Relaxed structures from a DFT study of the reaction N-H* + BCl3 → N-BCl2* + HCl (first ligand exchange) on Si(100)-(2×1), with one NH2 and one H on each dimer, and every NH2 on the same side of the row

They can include metastable forms, forms that only their symmetry keeps from distorting, and reference structures, such as a clean host or a free molecule. Many lattices were held, and may come from another functional. Learned potentials proposed many of the starting structures, and made any amorphous part.

A slab (28 H, 4 N and 56 Si atoms), relaxed in r2SCAN+rVV10 with the first 32 atoms held:
88
Lattice="10.8715 0 0 0 10.8715 0 0 0 25" pbc="T T F"
H 0.806 0.806 6.005
H 6.239 0.804 6
H 1.912 1.912 6.005
H 7.35 1.914 6
H 3.524 3.524 6.005
H 8.957 3.522 6
H 4.63 4.63 6.005
H 10.068 4.632 6
H 0.804 6.239 6
H 6.242 6.242 6.005
H 7.348 7.348 6.005
H 1.914 7.35 6
H 3.522 8.957 6
H 8.959 8.959 6.005
H 4.632 10.068 6
H 10.066 10.066 6.005
Si 0 0 6.928
Si 5.436 0 6.928
Si 2.718 2.718 6.928
Si 8.154 2.718 6.928
Si 0 5.436 6.928
Si 5.436 5.436 6.928
Si 2.718 8.154 6.928
Si 8.154 8.154 6.928
Si 4.077 1.359 8.287
Si 9.513 1.359 8.287
Si 1.359 4.077 8.287
Si 6.795 4.077 8.287
Si 4.077 6.795 8.287
Si 9.513 6.795 8.287
Si 1.359 9.513 8.287
Si 6.795 9.513 8.287
Si 8.131 0.023 9.642
Si 5.458 2.695 9.641
Si 10.849 2.741 9.642
Si 8.177 5.413 9.641
Si 2.695 5.458 9.642
Si 0.022 8.131 9.641
Si 5.413 8.177 9.642
Si 2.741 10.849 9.641
Si 1.36 1.359 10.917
Si 4.077 4.076 10.916
Si 6.796 6.795 10.916
Si 9.512 9.512 10.917
Si 6.794 1.359 11.079
Si 9.511 4.075 11.079
Si 1.358 6.795 11.079
Si 4.076 9.512 11.079
Si 2.721 2.714 12.234
Si 5.441 5.432 12.23
Si 8.157 8.15 12.235
Si 0.004 10.867 12.232
Si 8.159 2.711 12.478
Si 0.005 5.428 12.476
Si 2.723 8.146 12.477
Si 5.441 10.864 12.476
Si 9.605 1.292 13.723
Si 4.008 1.425 13.719
Si 1.45 4.012 13.724
Si 6.725 4.145 13.718
Si 4.17 6.728 13.721
Si 9.443 6.861 13.72
Si 6.886 9.447 13.725
Si 1.289 9.58 13.719
Si 2.209 0.504 14.93
Si 4.927 3.223 14.929
Si 7.644 5.941 14.931
Si 10.363 8.658 14.93
Si 0.522 2.234 14.964
Si 3.241 4.953 14.962
Si 5.957 7.67 14.964
Si 8.677 10.388 14.963
H 2.587 0.126 16.329
H 5.305 2.848 16.329
H 8.022 5.562 16.331
H 10.743 8.282 16.33
N 8.375 0.006 16.609
N 0.219 2.724 16.609
N 2.94 5.444 16.608
N 5.648 8.161 16.608
H 7.875 0.879 16.731
H 10.586 3.594 16.731
H 2.424 6.308 16.729
H 5.144 9.032 16.727
H 10.683 2.019 17.213
H 2.538 4.735 17.213
H 5.235 7.457 17.21
H 7.963 10.175 17.213

A slab (1 B, 3 Cl, 28 H, 4 N and 56 Si atoms), relaxed in r2SCAN+rVV10 with the first 32 atoms held:
92
Lattice="10.8715 0 0 0 10.8715 0 0 0 25" pbc="T T F"
H 0.806 0.806 6.006
H 6.239 0.804 6
H 1.912 1.912 6.006
H 7.35 1.914 6
H 3.524 3.524 6.006
H 8.957 3.522 6
H 4.63 4.63 6.006
H 10.068 4.632 6
H 0.804 6.239 6
H 6.242 6.242 6.006
H 7.348 7.348 6.006
H 1.914 7.35 6
H 3.522 8.957 6
H 8.959 8.959 6.006
H 4.632 10.068 6
H 10.066 10.066 6.006
Si 0 0 6.928
Si 5.436 0 6.928
Si 2.718 2.718 6.928
Si 8.154 2.718 6.928
Si 0 5.436 6.928
Si 5.436 5.436 6.928
Si 2.718 8.154 6.928
Si 8.154 8.154 6.928
Si 4.077 1.359 8.287
Si 9.513 1.359 8.287
Si 1.359 4.077 8.287
Si 6.795 4.077 8.287
Si 4.077 6.795 8.287
Si 9.513 6.795 8.287
Si 1.359 9.513 8.287
Si 6.795 9.513 8.287
Si 8.135 0.025 9.641
Si 5.466 2.7 9.64
Si 10.85 2.741 9.642
Si 8.175 5.407 9.647
Si 2.691 5.461 9.64
Si 0.022 8.139 9.644
Si 5.415 8.171 9.639
Si 2.733 10.845 9.646
Si 1.345 1.353 10.925
Si 4.084 4.086 10.906
Si 6.787 6.786 10.919
Si 9.514 9.523 10.925
Si 6.815 1.373 11.076
Si 9.522 4.074 11.086
Si 1.351 6.794 11.078
Si 4.071 9.498 11.071
Si 2.738 2.708 12.205
Si 8.174 8.128 12.216
Si 10.851 0.018 12.274
Si 5.42 5.441 12.252
Si 5.455 10.86 12.429
Si 8.177 2.725 12.504
Si 10.866 5.442 12.49
Si 2.717 8.13 12.481
Si 4.046 1.415 13.67
Si 1.471 4.017 13.688
Si 6.743 4.169 13.716
Si 6.876 9.432 13.652
Si 1.274 9.558 13.708
Si 9.56 1.287 13.821
Si 4.129 6.712 13.771
Si 9.435 6.869 13.752
Si 2.265 0.468 14.869
Si 0.601 2.198 14.874
Si 4.991 3.174 14.899
Si 7.598 5.987 14.937
Si 5.933 7.702 14.931
Si 10.347 8.683 14.944
Si 3.271 4.838 14.976
Si 8.579 10.35 14.988
H 2.602 0.158 16.298
H 5.335 2.799 16.305
H 10.741 8.331 16.341
H 7.831 5.676 16.371
N 7.885 10.692 16.519
N 5.706 8.228 16.583
N 0.599 2.695 16.687
N 2.858 4.854 16.676
Cl 10.59 5.325 16.671
H 1.493 3.21 16.824
H 4.972 8.904 16.759
Cl 8.7 2.941 16.897
H 7.325 9.962 16.946
H 2.128 5.478 17.004
H 8.311 0.445 17.188
H 0.671 1.854 17.262
B 10.361 3.609 17.344
H 3.631 4.837 17.331
H 5.674 7.51 17.296
Cl 10.645 3.568 19.16

A slab (1 B, 3 Cl, 28 H, 4 N and 56 Si atoms), relaxed in r2SCAN+rVV10 with the first 32 atoms held:
92
Lattice="10.8715 0 0 0 10.8715 0 0 0 25" pbc="T T F"
H 0.806 0.806 6.006
H 6.239 0.804 6
H 1.912 1.912 6.006
H 7.35 1.914 6
H 3.524 3.524 6.006
H 8.957 3.522 6
H 4.63 4.63 6.006
H 10.068 4.632 6
H 0.804 6.239 6
H 6.242 6.242 6.006
H 7.348 7.348 6.006
H 1.914 7.35 6
H 3.522 8.957 6
H 8.959 8.959 6.006
H 4.632 10.068 6
H 10.066 10.066 6.006
Si 0 0 6.928
Si 5.436 0 6.928
Si 2.718 2.718 6.928
Si 8.154 2.718 6.928
Si 0 5.436 6.928
Si 5.436 5.436 6.928
Si 2.718 8.154 6.928
Si 8.154 8.154 6.928
Si 4.077 1.359 8.287
Si 9.513 1.359 8.287
Si 1.359 4.077 8.287
Si 6.795 4.077 8.287
Si 4.077 6.795 8.287
Si 9.513 6.795 8.287
Si 1.359 9.513 8.287
Si 6.795 9.513 8.287
Si 8.135 0.025 9.642
Si 5.469 2.698 9.643
Si 10.848 2.742 9.642
Si 8.171 5.409 9.645
Si 2.693 5.46 9.64
Si 0.02 8.142 9.646
Si 5.414 8.171 9.639
Si 2.734 10.844 9.641
Si 1.344 1.347 10.916
Si 4.085 4.084 10.909
Si 6.79 6.791 10.922
Si 9.514 9.526 10.931
Si 6.819 1.373 11.083
Si 9.513 4.075 11.082
Si 1.35 6.79 11.074
Si 4.072 9.501 11.069
Si 2.735 2.697 12.195
Si 8.171 8.133 12.225
Si 10.851 0.027 12.276
Si 5.429 5.435 12.256
Si 5.457 10.856 12.433
Si 8.188 2.717 12.512
Si 10.858 5.443 12.481
Si 2.704 8.142 12.473
Si 4.029 1.396 13.669
Si 1.422 3.969 13.664
Si 6.753 4.166 13.727
Si 6.882 9.441 13.669
Si 1.271 9.566 13.71
Si 9.603 1.314 13.832
Si 4.151 6.756 13.759
Si 9.438 6.873 13.755
Si 3.276 4.831 14.8
Si 2.261 0.459 14.89
Si 4.985 3.161 14.885
Si 10.34 8.693 14.947
Si 0.621 2.206 15.001
Si 7.615 5.979 14.952
Si 5.959 7.703 14.957
Si 8.594 10.389 14.982
H 2.654 0.102 16.293
H 5.256 2.851 16.323
H 10.744 8.342 16.341
H 7.853 5.665 16.384
Cl 10.649 5.333 16.499
N 7.944 10.8 16.511
N 2.758 4.926 16.628
N 5.718 8.185 16.61
N 0.652 2.687 16.681
H 2.241 4.041 16.833
H 2.051 5.647 16.814
H 5.018 8.875 16.848
H 7.442 10.098 17.038
H 8.329 0.671 17.08
H 0.889 1.915 17.298
Cl 8.776 3.066 17.257
H 3.531 5.015 17.285
B 10.58 3.616 17.365
H 5.834 7.51 17.353
Cl 0.213 3.838 19.134

A slab (1 B, 3 Cl, 28 H, 4 N and 56 Si atoms), relaxed in r2SCAN+rVV10 with the first 32 atoms held:
92
Lattice="10.8715 0 0 0 10.8715 0 0 0 25" pbc="T T F"
H 0.806 0.806 6.006
H 6.239 0.804 6
H 1.912 1.912 6.006
H 7.35 1.914 6
H 3.524 3.524 6.006
H 8.957 3.522 6
H 4.63 4.63 6.006
H 10.068 4.632 6
H 0.804 6.239 6
H 6.242 6.242 6.006
H 7.348 7.348 6.006
H 1.914 7.35 6
H 3.522 8.957 6
H 8.959 8.959 6.006
H 4.632 10.068 6
H 10.066 10.066 6.006
Si 0 0 6.928
Si 5.436 0 6.928
Si 2.718 2.718 6.928
Si 8.154 2.718 6.928
Si 0 5.436 6.928
Si 5.436 5.436 6.928
Si 2.718 8.154 6.928
Si 8.154 8.154 6.928
Si 4.077 1.359 8.287
Si 9.513 1.359 8.287
Si 1.359 4.077 8.287
Si 6.795 4.077 8.287
Si 4.077 6.795 8.287
Si 9.513 6.795 8.287
Si 1.359 9.513 8.287
Si 6.795 9.513 8.287
Si 8.129 0.021 9.644
Si 5.452 2.691 9.642
Si 10.852 2.744 9.645
Si 8.189 5.413 9.64
Si 2.692 5.457 9.645
Si 0.017 8.125 9.64
Si 5.415 8.18 9.641
Si 2.74 10.86 9.643
Si 1.364 1.371 10.928
Si 4.062 4.063 10.92
Si 6.815 6.806 10.904
Si 9.505 9.5 10.916
Si 6.789 1.358 11.079
Si 9.525 4.084 11.087
Si 1.345 6.786 11.082
Si 4.08 9.525 11.073
Si 5.472 5.412 12.182
Si 0.01 10.85 12.208
Si 2.699 2.736 12.283
Si 8.152 8.154 12.262
Si 2.704 8.166 12.444
Si 8.167 2.71 12.459
Si 0.002 5.437 12.519
Si 5.438 10.87 12.491
Si 4.179 6.734 13.608
Si 9.595 1.263 13.668
Si 3.993 1.42 13.74
Si 6.747 4.149 13.701
Si 1.296 9.593 13.72
Si 1.396 3.999 13.821
Si 9.438 6.872 13.76
Si 6.866 9.448 13.762
Si 3.306 4.943 14.835
Si 4.967 3.214 14.917
Si 5.917 7.614 14.925
Si 10.375 8.676 14.946
Si 2.196 0.512 14.96
Si 0.428 2.183 14.997
Si 7.641 5.932 14.952
Si 8.681 10.391 14.971
H 2.58 0.078 16.338
H 5.314 2.917 16.34
H 7.94 5.566 16.367
H 10.751 8.338 16.353
N 10.607 2.523 16.523
N 8.419 0.034 16.61
N 3.153 5.652 16.559
N 5.291 7.815 16.571
H 2.22 6.07 16.688
H 3.903 6.351 16.739
H 4.718 8.644 16.712
H 7.632 0.628 16.836
H 9.893 1.864 16.825
Cl 0.13 5.283 16.919
H 3.154 4.887 17.258
H 5.994 7.803 17.304
H 8.617 10.275 17.374
B 0.234 3.426 17.552
Cl 2.135 3.087 17.883
Cl 10.199 3.308 19.128

A slab (1 B, 3 Cl, 28 H, 4 N and 56 Si atoms), relaxed in r2SCAN+rVV10 with the first 32 atoms held:
92
Lattice="10.8715 0 0 0 10.8715 0 0 0 25" pbc="T T F"
H 0.806 0.806 6.006
H 6.239 0.804 6
H 1.912 1.912 6.006
H 7.35 1.914 6
H 3.524 3.524 6.006
H 8.957 3.522 6
H 4.63 4.63 6.006
H 10.068 4.632 6
H 0.804 6.239 6
H 6.242 6.242 6.006
H 7.348 7.348 6.006
H 1.914 7.35 6
H 3.522 8.957 6
H 8.959 8.959 6.006
H 4.632 10.068 6
H 10.066 10.066 6.006
Si 0 0 6.928
Si 5.436 0 6.928
Si 2.718 2.718 6.928
Si 8.154 2.718 6.928
Si 0 5.436 6.928
Si 5.436 5.436 6.928
Si 2.718 8.154 6.928
Si 8.154 8.154 6.928
Si 4.077 1.359 8.287
Si 9.513 1.359 8.287
Si 1.359 4.077 8.287
Si 6.795 4.077 8.287
Si 4.077 6.795 8.287
Si 9.513 6.795 8.287
Si 1.359 9.513 8.287
Si 6.795 9.513 8.287
Si 8.125 0.022 9.643
Si 5.449 2.692 9.645
Si 10.859 2.741 9.643
Si 8.188 5.415 9.64
Si 2.691 5.454 9.645
Si 0.017 8.124 9.641
Si 5.412 8.184 9.639
Si 2.743 10.86 9.644
Si 1.371 1.371 10.931
Si 4.055 4.06 10.927
Si 6.809 6.809 10.899
Si 9.502 9.501 10.911
Si 6.783 1.354 11.082
Si 9.532 4.082 11.079
Si 1.349 6.786 11.082
Si 4.081 9.526 11.079
Si 5.46 5.423 12.175
Si 0.011 10.849 12.198
Si 2.71 2.719 12.304
Si 8.146 8.158 12.256
Si 8.17 2.711 12.443
Si 2.705 8.167 12.448
Si 5.428 0.004 12.508
Si 0.008 5.431 12.516
Si 4.172 6.733 13.624
Si 9.611 1.276 13.655
Si 6.733 4.138 13.663
Si 9.433 6.868 13.745
Si 1.298 9.605 13.71
Si 3.996 1.421 13.793
Si 1.417 4.006 13.83
Si 6.865 9.45 13.767
Si 3.331 4.928 14.863
Si 7.625 5.92 14.912
Si 5.918 7.609 14.928
Si 10.378 8.673 14.922
Si 8.695 10.398 14.948
Si 2.189 0.498 15.013
Si 0.456 2.19 14.998
Si 5.002 3.211 14.954
H 5.536 2.936 16.313
H 7.906 5.542 16.33
H 10.754 8.328 16.33
H 2.536 10.829 16.355
N 10.473 2.473 16.509
N 8.483 0.061 16.603
N 3.154 5.595 16.597
N 5.332 7.776 16.592
H 2.275 6.09 16.747
H 7.759 0.748 16.787
H 9.986 1.627 16.823
H 3.941 6.23 16.824
H 4.759 8.596 16.769
Cl 10.822 5.213 16.867
H 3.116 4.715 17.192
Cl 2.788 2.757 17.267
B 10.268 3.573 17.316
H 6.051 7.742 17.308
H 8.46 10.225 17.327
Cl 9.318 3.456 18.8

A slab (1 B, 3 Cl, 28 H, 4 N and 56 Si atoms), relaxed in r2SCAN+rVV10 with the first 32 atoms held:
92
Lattice="10.8715 0 0 0 10.8715 0 0 0 25" pbc="T T F"
H 0.806 0.806 6.005
H 6.239 0.804 6
H 1.912 1.912 6.005
H 7.35 1.914 6
H 3.524 3.524 6.005
H 8.957 3.522 6
H 4.63 4.63 6.005
H 10.068 4.632 6
H 0.804 6.239 6
H 6.242 6.242 6.005
H 7.348 7.348 6.005
H 1.914 7.35 6
H 3.522 8.957 6
H 8.959 8.959 6.005
H 4.632 10.068 6
H 10.066 10.066 6.005
Si 0 0 6.928
Si 5.436 0 6.928
Si 2.718 2.718 6.928
Si 8.154 2.718 6.928
Si 0 5.436 6.928
Si 5.436 5.436 6.928
Si 2.718 8.154 6.928
Si 8.154 8.154 6.928
Si 4.077 1.359 8.287
Si 9.513 1.359 8.287
Si 1.359 4.077 8.287
Si 6.795 4.077 8.287
Si 4.077 6.795 8.287
Si 9.513 6.795 8.287
Si 1.359 9.513 8.287
Si 6.795 9.513 8.287
Si 8.126 0.022 9.642
Si 5.447 2.695 9.642
Si 10.851 2.742 9.642
Si 8.184 5.417 9.641
Si 2.694 5.456 9.645
Si 0.021 8.121 9.637
Si 5.416 8.178 9.643
Si 2.746 10.856 9.643
Si 1.373 1.375 10.92
Si 4.064 4.069 10.928
Si 6.806 6.801 10.914
Si 9.501 9.493 10.902
Si 6.778 1.356 11.076
Si 9.524 4.084 11.08
Si 1.354 6.788 11.082
Si 4.084 9.521 11.08
Si 5.459 5.419 12.207
Si 0.024 10.835 12.18
Si 2.697 2.739 12.285
Si 8.153 8.155 12.256
Si 8.147 2.721 12.446
Si 5.432 0.004 12.502
Si 0.008 5.431 12.506
Si 2.726 8.148 12.457
Si 9.587 1.252 13.614
Si 6.732 4.146 13.716
Si 4.178 6.719 13.66
Si 9.432 6.853 13.739
Si 1.295 9.577 13.701
Si 3.991 1.438 13.754
Si 1.45 4.055 13.82
Si 6.872 9.452 13.759
Si 0.477 2.179 14.856
Si 4.947 3.228 14.95
Si 7.621 5.952 14.938
Si 10.383 8.649 14.921
Si 8.711 10.378 14.943
Si 2.194 0.483 14.959
Si 3.311 4.996 15.002
Si 5.9 7.668 14.951
H 9.598 3 16.224
H 5.348 2.854 16.341
H 7.968 5.563 16.337
H 10.755 8.321 16.333
H 2.519 0.079 16.354
N 10.454 2.494 16.472
N 5.28 8.133 16.494
N 8.547 0.044 16.609
N 3.225 5.651 16.609
H 2.594 6.441 16.702
H 7.749 0.624 16.848
H 10.098 1.582 16.809
H 4.771 7.407 16.99
H 5.855 8.672 17.127
Cl 0.059 5.105 17.175
H 2.969 4.978 17.327
H 8.673 10.218 17.333
B 0.223 3.316 17.659
Cl 1.994 2.787 17.823
Cl 10.138 2.947 19.177

A slab (1 B, 3 Cl, 28 H, 4 N and 56 Si atoms), relaxed in r2SCAN+rVV10 with the first 32 atoms held:
92
Lattice="10.8715 0 0 0 10.8715 0 0 0 25" pbc="T T F"
H 0.806 0.806 6.005
H 6.239 0.804 6
H 1.912 1.912 6.005
H 7.35 1.914 6
H 3.524 3.524 6.005
H 8.957 3.522 6
H 4.63 4.63 6.005
H 10.068 4.632 6
H 0.804 6.239 6
H 6.242 6.242 6.005
H 7.348 7.348 6.005
H 1.914 7.35 6
H 3.522 8.957 6
H 8.959 8.959 6.005
H 4.632 10.068 6
H 10.066 10.066 6.005
Si 0 0 6.928
Si 5.436 0 6.928
Si 2.718 2.718 6.928
Si 8.154 2.718 6.928
Si 0 5.436 6.928
Si 5.436 5.436 6.928
Si 2.718 8.154 6.928
Si 8.154 8.154 6.928
Si 4.077 1.359 8.287
Si 9.513 1.359 8.287
Si 1.359 4.077 8.287
Si 6.795 4.077 8.287
Si 4.077 6.795 8.287
Si 9.513 6.795 8.287
Si 1.359 9.513 8.287
Si 6.795 9.513 8.287
Si 8.129 0.022 9.638
Si 5.45 2.695 9.646
Si 10.848 2.745 9.643
Si 8.179 5.42 9.642
Si 2.694 5.455 9.642
Si 0.024 8.117 9.64
Si 5.414 8.178 9.644
Si 2.748 10.852 9.64
Si 1.373 1.37 10.91
Si 4.067 4.077 10.928
Si 6.8 6.801 10.92
Si 9.504 9.497 10.9
Si 6.793 1.358 11.076
Si 9.517 4.088 11.082
Si 1.355 6.777 11.085
Si 4.079 9.515 11.082
Si 5.452 5.425 12.224
Si 0.029 10.838 12.177
Si 2.702 2.732 12.266
Si 8.152 8.162 12.251
Si 5.441 0.002 12.487
Si 8.154 2.725 12.46
Si 0.001 5.425 12.513
Si 2.725 8.134 12.462
Si 9.604 1.254 13.62
Si 4.009 1.444 13.724
Si 6.724 4.144 13.728
Si 4.177 6.723 13.694
Si 9.434 6.877 13.739
Si 1.289 9.563 13.694
Si 1.441 4.015 13.81
Si 6.874 9.453 13.756
Si 2.253 0.442 14.924
Si 0.515 2.116 14.892
Si 7.636 5.944 14.942
Si 10.367 8.678 14.946
Si 8.683 10.417 14.95
Si 4.928 3.235 14.959
Si 3.262 4.994 15.004
Si 5.935 7.666 14.981
H 5.336 2.842 16.342
H 8.017 5.559 16.337
H 10.752 8.306 16.341
H 2.679 10.869 16.274
N 8.397 0.231 16.541
H 9.759 1.809 16.618
N 10.623 2.392 16.581
N 3.03 5.646 16.589
N 5.584 8.127 16.609
H 7.456 0.554 16.736
H 10.313 3.363 16.656
H 2.649 6.581 16.661
H 5.214 9.05 16.794
H 5.141 7.443 17.209
H 2.654 5.046 17.315
H 8.739 10.58 17.341
Cl 2.314 2.632 17.693
B 0.555 2.054 17.909
Cl 0.503 0.219 18.134
Cl 10.599 2.945 19.279

A slab (1 B, 3 Cl, 28 H, 4 N and 56 Si atoms), relaxed in r2SCAN+rVV10 with the first 32 atoms held:
92
Lattice="10.8715 0 0 0 10.8715 0 0 0 25" pbc="T T F"
H 0.806 0.806 6.005
H 6.239 0.804 6
H 1.912 1.912 6.005
H 7.35 1.914 6
H 3.524 3.524 6.005
H 8.957 3.522 6
H 4.63 4.63 6.005
H 10.068 4.632 6
H 0.804 6.239 6
H 6.242 6.242 6.005
H 7.348 7.348 6.005
H 1.914 7.35 6
H 3.522 8.957 6
H 8.959 8.959 6.005
H 4.632 10.068 6
H 10.066 10.066 6.005
Si 0 0 6.928
Si 5.436 0 6.928
Si 2.718 2.718 6.928
Si 8.154 2.718 6.928
Si 0 5.436 6.928
Si 5.436 5.436 6.928
Si 2.718 8.154 6.928
Si 8.154 8.154 6.928
Si 4.077 1.359 8.287
Si 9.513 1.359 8.287
Si 1.359 4.077 8.287
Si 6.795 4.077 8.287
Si 4.077 6.795 8.287
Si 9.513 6.795 8.287
Si 1.359 9.513 8.287
Si 6.795 9.513 8.287
Si 8.135 0.025 9.64
Si 5.465 2.699 9.64
Si 10.85 2.74 9.642
Si 8.175 5.406 9.645
Si 2.691 5.46 9.64
Si 0.022 8.139 9.643
Si 5.415 8.171 9.638
Si 2.733 10.845 9.645
Si 1.346 1.352 10.925
Si 4.083 4.085 10.908
Si 6.787 6.784 10.916
Si 9.513 9.522 10.924
Si 6.814 1.373 11.076
Si 9.521 4.073 11.084
Si 1.35 6.793 11.077
Si 4.07 9.497 11.069
Si 2.735 2.709 12.208
Si 8.171 8.127 12.212
Si 10.852 0.015 12.273
Si 5.421 5.441 12.25
Si 5.453 10.859 12.428
Si 8.175 2.726 12.503
Si 10.866 5.439 12.489
Si 2.717 8.129 12.478
Si 6.877 9.433 13.648
Si 4.043 1.413 13.671
Si 1.47 4.017 13.695
Si 6.741 4.168 13.718
Si 9.432 6.867 13.747
Si 1.273 9.555 13.709
Si 9.559 1.286 13.817
Si 4.127 6.712 13.767
Si 2.263 0.465 14.871
Si 0.597 2.193 14.874
Si 4.988 3.173 14.899
Si 7.595 5.988 14.937
Si 5.932 7.704 14.925
Si 10.344 8.678 14.942
Si 3.271 4.84 14.978
Si 8.582 10.349 14.984
H 2.599 0.157 16.301
H 5.328 2.797 16.306
H 10.736 8.322 16.34
H 7.83 5.685 16.372
N 7.888 10.69 16.515
Cl 10.594 5.308 16.614
N 5.699 8.24 16.573
N 0.578 2.675 16.693
N 2.865 4.864 16.681
H 5.01 8.967 16.729
Cl 8.684 2.942 16.892
H 1.48 3.166 16.852
H 2.134 5.487 17.005
H 7.344 9.953 16.952
H 8.295 0.465 17.174
H 0.614 1.828 17.263
B 10.349 3.612 17.328
H 3.642 4.86 17.331
H 5.601 7.528 17.287
Cl 10.625 3.617 19.145

A slab (1 B, 3 Cl, 28 H, 4 N and 56 Si atoms), relaxed in r2SCAN+rVV10 with the first 32 atoms held:
92
Lattice="10.8715 0 0 0 10.8715 0 0 0 25" pbc="T T F"
H 0.806 0.806 6.006
H 6.239 0.804 6
H 1.912 1.912 6.006
H 7.35 1.914 6
H 3.524 3.524 6.006
H 8.957 3.522 6
H 4.63 4.63 6.006
H 10.068 4.632 6
H 0.804 6.239 6
H 6.242 6.242 6.006
H 7.348 7.348 6.006
H 1.914 7.35 6
H 3.522 8.957 6
H 8.959 8.959 6.006
H 4.632 10.068 6
H 10.066 10.066 6.006
Si 0 0 6.928
Si 5.436 0 6.928
Si 2.718 2.718 6.928
Si 8.154 2.718 6.928
Si 0 5.436 6.928
Si 5.436 5.436 6.928
Si 2.718 8.154 6.928
Si 8.154 8.154 6.928
Si 4.077 1.359 8.287
Si 9.513 1.359 8.287
Si 1.359 4.077 8.287
Si 6.795 4.077 8.287
Si 4.077 6.795 8.287
Si 9.513 6.795 8.287
Si 1.359 9.513 8.287
Si 6.795 9.513 8.287
Si 8.127 0.023 9.642
Si 5.446 2.698 9.644
Si 10.852 2.743 9.643
Si 8.185 5.416 9.641
Si 2.693 5.456 9.646
Si 0.024 8.12 9.637
Si 5.416 8.178 9.643
Si 2.745 10.857 9.644
Si 1.372 1.377 10.923
Si 4.064 4.073 10.932
Si 6.806 6.799 10.913
Si 9.503 9.493 10.901
Si 6.78 1.358 11.075
Si 9.526 4.085 11.082
Si 1.353 6.786 11.086
Si 4.079 9.517 11.078
Si 5.455 5.427 12.213
Si 0.022 10.837 12.182
Si 2.696 2.743 12.289
Si 8.156 8.153 12.251
Si 8.149 2.724 12.447
Si 5.431 0 12.493
Si 0.008 5.43 12.514
Si 2.726 8.143 12.461
Si 9.587 1.254 13.621
Si 3.995 1.435 13.748
Si 6.731 4.147 13.714
Si 4.187 6.731 13.677
Si 9.431 6.857 13.743
Si 6.878 9.453 13.746
Si 1.289 9.572 13.7
Si 1.455 4.058 13.835
Si 2.197 0.479 14.949
Si 0.481 2.176 14.861
Si 4.952 3.221 14.947
Si 7.625 5.943 14.947
Si 10.377 8.652 14.929
Si 8.703 10.382 14.945
Si 3.327 4.996 15.009
Si 5.937 7.672 14.966
H 2.529 0.07 16.343
H 5.36 2.844 16.337
H 9.61 2.952 16.268
H 7.975 5.556 16.345
H 10.757 8.318 16.337
N 10.483 2.467 16.495
N 8.519 0.062 16.602
N 3.284 5.638 16.619
N 5.587 8.142 16.594
H 2.718 6.473 16.726
H 7.766 0.719 16.783
H 10.158 1.549 16.844
H 5.222 9.069 16.764
Cl 0.094 5.09 17.142
H 5.097 7.459 17.162
H 2.999 4.98 17.339
H 8.469 10.204 17.306
B 0.262 3.31 17.66
Cl 2.037 2.783 17.813
Cl 10.195 2.968 19.193

A slab (28 H, 4 N and 56 Si atoms), relaxed in r2SCAN+rVV10 with the first 32 atoms held:
88
Lattice="10.8715 0 0 0 10.8715 0 0 0 25" pbc="T T F"
H 0.806 0.806 6.006
H 6.239 0.804 6
H 1.912 1.912 6.006
H 7.35 1.914 6
H 3.524 3.524 6.006
H 8.957 3.522 6
H 4.63 4.63 6.006
H 10.068 4.632 6
H 0.804 6.239 6
H 6.242 6.242 6.006
H 7.348 7.348 6.006
H 1.914 7.35 6
H 3.522 8.957 6
H 8.959 8.959 6.006
H 4.632 10.068 6
H 10.066 10.066 6.006
Si 0 0 6.928
Si 5.436 0 6.928
Si 2.718 2.718 6.928
Si 8.154 2.718 6.928
Si 0 5.436 6.928
Si 5.436 5.436 6.928
Si 2.718 8.154 6.928
Si 8.154 8.154 6.928
Si 4.077 1.359 8.287
Si 9.513 1.359 8.287
Si 1.359 4.077 8.287
Si 6.795 4.077 8.287
Si 4.077 6.795 8.287
Si 9.513 6.795 8.287
Si 1.359 9.513 8.287
Si 6.795 9.513 8.287
Si 8.132 0.025 9.644
Si 5.462 2.698 9.641
Si 10.848 2.74 9.645
Si 8.175 5.409 9.641
Si 2.696 5.459 9.642
Si 0.025 8.135 9.643
Si 5.413 8.177 9.642
Si 2.736 10.847 9.643
Si 1.353 1.353 10.922
Si 4.083 4.08 10.915
Si 6.791 6.787 10.915
Si 9.518 9.52 10.92
Si 6.8 1.366 11.081
Si 9.507 4.073 11.082
Si 1.361 6.798 11.078
Si 4.073 9.51 11.078
Si 2.736 2.703 12.218
Si 5.432 5.439 12.248
Si 8.169 8.134 12.216
Si 10.868 0.003 12.258
Si 8.157 2.716 12.497
Si 0.001 5.433 12.467
Si 2.726 8.144 12.483
Si 5.441 10.87 12.464
Si 4.013 1.422 13.72
Si 1.443 3.993 13.68
Si 6.72 4.154 13.733
Si 9.449 6.863 13.723
Si 6.877 9.428 13.675
Si 1.292 9.575 13.724
Si 9.583 1.29 13.765
Si 4.15 6.721 13.752
Si 2.207 0.509 14.919
Si 4.927 3.219 14.939
Si 7.65 5.948 14.94
Si 10.354 8.672 14.928
Si 0.512 2.25 14.958
Si 3.201 4.905 14.953
Si 5.964 7.674 14.951
Si 8.609 10.371 14.954
H 2.592 0.134 16.319
H 5.285 2.855 16.346
H 8.012 5.588 16.347
H 10.728 8.288 16.329
N 0.124 2.886 16.526
N 7.956 10.81 16.496
N 2.652 5.158 16.601
N 5.715 8.23 16.596
H 1.983 5.908 16.738
H 4.997 8.935 16.724
H 0.825 3.519 16.902
H 7.387 10.106 16.956
H 8.511 0.455 17.163
H 10.674 2.256 17.249
H 3.367 5.223 17.316
H 5.602 7.517 17.306
